Relaxed structures: F-43m InSb(110) on I-42d CuGaS2(110)

4 cells of InSb(110) on 3 of CuGaS2(110), with [001] along [1-11]; the film is strained by −0.4% and −1.8% in the plane and +0.9% along its normal. The learned potential PET-MAD placed the film on the substrate, for up to three pairs of terminations. DFT then relaxed up to 6 Å on each side of the interface, with the rest of the substrate held and the rest of the film rigid, and the same atoms of each slab alone.

The interface (36 Cu, 36 Ga, 40 In, 72 S and 40 Sb atoms), relaxed in r2SCAN+rVV10:
224
Lattice="6.4373 0 0 0.2435 18.2918 0 0 0 57.6" pbc="T T F"
S 3.248 2.337 6.556
S 1.183 8.434 6.556
S 5.556 14.531 6.556
S 5.389 5.406 6.88
S 3.324 11.504 6.88
S 1.26 17.601 6.88
Ga 2.929 0.373 7.401
Cu 5.068 3.237 7.409
Ga 0.864 6.47 7.401
Cu 3.003 9.334 7.409
Ga 5.237 12.568 7.401
Cu 0.939 15.431 7.409
Cu 2.353 2.87 8.577
Cu 0.289 8.968 8.577
Cu 4.661 15.065 8.577
S 0.088 2.283 8.788
S 2.195 5.25 8.755
Ga 4.312 6.092 8.753
S 4.461 8.38 8.788
S 6.568 11.347 8.755
Ga 2.247 12.189 8.753
S 2.397 14.477 8.788
S 4.503 17.445 8.755
Ga 6.62 18.287 8.753
S 3.263 2.287 10.622
Ga 5.424 3.061 10.632
S 5.42 5.346 10.639
Cu 1.143 6.093 10.617
S 1.199 8.384 10.622
Ga 3.359 9.158 10.632
S 3.355 11.443 10.639
Cu 5.516 12.19 10.617
S 5.572 14.482 10.622
Ga 1.295 15.255 10.632
S 1.29 17.541 10.639
Cu 3.451 18.287 10.617
Cu 0 0 12.508
S 6.467 2.285 12.51
Ga 2.186 3.049 12.508
S 2.218 5.337 12.506
Cu 4.373 6.097 12.508
S 4.402 8.382 12.51
Ga 0.122 9.146 12.508
S 0.153 11.434 12.506
Cu 2.308 12.194 12.508
S 2.337 14.48 12.51
Ga 4.495 15.243 12.508
S 4.526 17.531 12.506
Ga 3.219 0 14.384
S 3.25 2.288 14.386
Cu 5.405 3.049 14.384
S 5.434 5.334 14.382
Ga 1.154 6.097 14.384
S 1.185 8.385 14.386
Cu 3.34 9.146 14.384
S 3.37 11.431 14.382
Ga 5.527 12.194 14.384
S 5.558 14.482 14.386
Cu 1.276 15.243 14.384
S 1.305 17.528 14.382
Ga 0 0 16.26
S 0.031 2.288 16.258
Cu 2.186 3.049 16.26
S 2.216 5.334 16.261
Ga 4.373 6.097 16.26
S 4.404 8.385 16.258
Cu 0.122 9.146 16.26
S 6.588 11.431 16.261
Ga 2.308 12.194 16.26
S 2.34 14.482 16.258
Cu 4.495 15.243 16.26
S 4.524 17.528 16.261
Cu 3.219 0 18.135
S 3.248 2.285 18.134
Ga 5.405 3.049 18.135
S 5.436 5.337 18.137
Cu 1.154 6.097 18.135
S 1.183 8.382 18.134
Ga 3.34 9.146 18.135
S 3.372 11.434 18.137
Cu 5.527 12.194 18.135
S 5.556 14.48 18.134
Ga 1.276 15.243 18.135
S 1.307 17.531 18.137
Cu 0 0 20.011
S 6.467 2.285 20.013
Ga 2.186 3.049 20.011
S 2.218 5.337 20.009
Cu 4.373 6.097 20.011
S 4.402 8.382 20.013
Ga 0.122 9.146 20.011
S 0.153 11.434 20.009
Cu 2.308 12.194 20.011
S 2.337 14.48 20.013
Ga 4.495 15.243 20.011
S 4.526 17.531 20.009
Ga 3.219 0 21.887
S 3.25 2.288 21.889
Cu 5.405 3.049 21.887
S 5.434 5.334 21.885
Ga 1.154 6.097 21.887
S 1.185 8.385 21.889
Cu 3.34 9.146 21.887
S 3.37 11.431 21.885
Ga 5.527 12.194 21.887
S 5.558 14.482 21.889
Cu 1.276 15.243 21.887
S 1.305 17.528 21.885
S 2.238 5.315 23.726
Ga 4.38 6.112 23.745
S 2.369 14.46 23.663
Ga 0.002 0.026 23.75
S 6.407 2.307 23.775
Cu 2.139 3.027 23.76
S 4.434 8.404 23.78
Cu 0.152 9.176 23.784
S 0.157 11.458 23.816
Ga 2.335 12.188 23.784
Cu 4.51 15.234 23.783
S 4.541 17.519 23.768
Ga 1.234 15.234 25.484
S 5.467 5.336 25.606
Cu 1.183 6.144 25.558
S 1.251 8.412 25.648
S 5.548 14.444 25.649
S 1.397 17.519 25.553
S 3.119 2.262 25.661
Ga 5.272 3.009 25.656
Ga 3.411 9.16 25.68
S 3.402 11.442 25.724
Cu 3.558 18.288 25.701
Cu 5.656 12.127 25.899
Cu 6.336 0.116 27.133
Cu 4.062 6.215 27.123
S 2.363 14.457 27.212
Cu 1.833 12.293 27.328
S 2.099 5.299 27.426
Ga 1.948 3.038 27.52
S 6.229 2.32 27.563
S 4.524 8.366 27.609
Ga 4.606 15.232 27.624
S 4.596 17.576 27.577
Ga 0.354 9.013 27.674
S 6.422 11.254 27.852
Sb 1.723 16.596 29.659
Sb 1.584 7.841 29.841
Sb 2.497 12.254 29.834
In 3.216 5.497 29.871
In 3.627 9.697 29.905
In 3.577 0.08 29.961
Sb 2.556 2.745 30.047
In 3.915 14.736 30.078
In 0.473 2.921 32.003
Sb 5.206 5.272 32.023
In 0.699 12.093 32.03
Sb 5.311 9.933 32.149
Sb 5.256 0.619 32.176
In 0.7 16.674 32.197
In 0.312 7.566 32.328
Sb 5.519 14.38 32.309
In 3.624 0.679 34.483
Sb 2.026 2.981 34.483
In 3.685 5.252 34.483
Sb 2.087 7.554 34.483
In 3.746 9.825 34.483
Sb 2.148 12.127 34.483
In 3.807 14.398 34.483
Sb 2.209 16.7 34.483
Sb 5.215 0.695 36.813
In 0.436 2.966 36.813
Sb 5.275 5.267 36.813
In 0.497 7.539 36.813
Sb 5.336 9.84 36.813
In 0.558 12.112 36.813
Sb 5.397 14.413 36.813
In 0.619 16.684 36.813
In 3.624 0.679 39.143
Sb 2.026 2.981 39.143
In 3.685 5.252 39.143
Sb 2.087 7.554 39.143
In 3.746 9.825 39.143
Sb 2.148 12.127 39.143
In 3.807 14.398 39.143
Sb 2.209 16.7 39.143
Sb 5.215 0.695 41.473
In 0.436 2.966 41.473
Sb 5.275 5.267 41.473
In 0.497 7.539 41.473
Sb 5.336 9.84 41.473
In 0.558 12.112 41.473
Sb 5.397 14.413 41.473
In 0.619 16.684 41.473
In 3.624 0.679 43.803
Sb 2.026 2.981 43.802
In 3.685 5.252 43.803
Sb 2.087 7.554 43.802
In 3.746 9.825 43.803
Sb 2.148 12.127 43.802
In 3.807 14.398 43.803
Sb 2.209 16.7 43.802
Sb 5.215 0.695 46.132
In 0.436 2.966 46.132
Sb 5.275 5.267 46.132
In 0.497 7.539 46.132
Sb 5.336 9.84 46.132
In 0.558 12.112 46.132
Sb 5.397 14.413 46.132
In 0.619 16.684 46.132
Sb 2.074 2.975 48.423
Sb 2.135 7.548 48.423
Sb 2.195 12.121 48.423
Sb 2.256 16.694 48.423
In 3.685 0.674 48.526
In 3.746 5.247 48.526
In 3.807 9.82 48.526
In 3.868 14.393 48.526
In 6.399 2.964 50.238
In 6.459 7.537 50.238
In 6.52 12.11 50.238
In 6.581 16.683 50.238
Sb 4.994 0.694 51.059
Sb 5.055 5.267 51.059
Sb 5.116 9.84 51.059
Sb 5.177 14.413 51.059

The strained slab of F-43m InSb(110) alone (40 In and 40 Sb atoms), relaxed in r2SCAN+rVV10:
80
Lattice="6.4373 0 0 0.2435 18.2918 0 0 0 34.56" pbc="T T F"
Sb 1.82 2.97 6.51
Sb 1.881 7.543 6.51
Sb 1.942 12.116 6.51
Sb 2.003 16.689 6.51
In 3.172 0.668 7.344
In 3.233 5.241 7.344
In 3.293 9.814 7.344
In 3.354 14.387 7.344
In 0.529 2.952 9.046
In 0.59 7.525 9.046
In 0.65 12.098 9.046
In 0.711 16.671 9.046
Sb 5.285 0.681 9.168
Sb 5.346 5.254 9.168
Sb 5.407 9.827 9.168
Sb 5.468 14.4 9.168
In 3.64 0.67 11.456
Sb 2.043 2.971 11.456
In 3.701 5.243 11.456
Sb 2.103 7.544 11.456
In 3.762 9.815 11.456
Sb 2.164 12.117 11.456
In 3.823 14.388 11.456
Sb 2.225 16.69 11.456
Sb 5.231 0.685 13.786
In 0.452 2.956 13.786
Sb 5.292 5.258 13.786
In 0.513 7.529 13.786
Sb 5.353 9.831 13.786
In 0.574 12.102 13.786
Sb 5.413 14.404 13.786
In 0.635 16.675 13.786
In 3.64 0.67 16.116
Sb 2.043 2.971 16.116
In 3.701 5.243 16.116
Sb 2.103 7.544 16.116
In 3.762 9.815 16.116
Sb 2.164 12.117 16.116
In 3.823 14.388 16.116
Sb 2.225 16.69 16.116
Sb 5.231 0.685 18.446
In 0.452 2.956 18.446
Sb 5.292 5.258 18.446
In 0.513 7.529 18.446
Sb 5.353 9.831 18.446
In 0.574 12.102 18.446
Sb 5.413 14.404 18.446
In 0.635 16.675 18.446
In 3.64 0.67 20.776
Sb 2.043 2.971 20.776
In 3.701 5.243 20.776
Sb 2.103 7.544 20.776
In 3.762 9.815 20.776
Sb 2.164 12.117 20.776
In 3.823 14.388 20.776
Sb 2.225 16.69 20.776
Sb 5.231 0.685 23.105
In 0.452 2.956 23.105
Sb 5.292 5.258 23.105
In 0.513 7.529 23.105
Sb 5.353 9.831 23.105
In 0.574 12.102 23.105
Sb 5.413 14.404 23.105
In 0.635 16.675 23.105
Sb 2.09 2.966 25.396
Sb 2.151 7.539 25.396
Sb 2.211 12.112 25.396
Sb 2.272 16.685 25.396
In 3.701 0.665 25.5
In 3.762 5.238 25.5
In 3.823 9.81 25.5
In 3.884 14.383 25.5
In 6.415 2.954 27.211
In 6.476 7.527 27.211
In 6.537 12.1 27.211
In 6.597 16.673 27.211
Sb 5.01 0.684 28.033
Sb 5.071 5.257 28.033
Sb 5.132 9.83 28.033
Sb 5.193 14.403 28.033
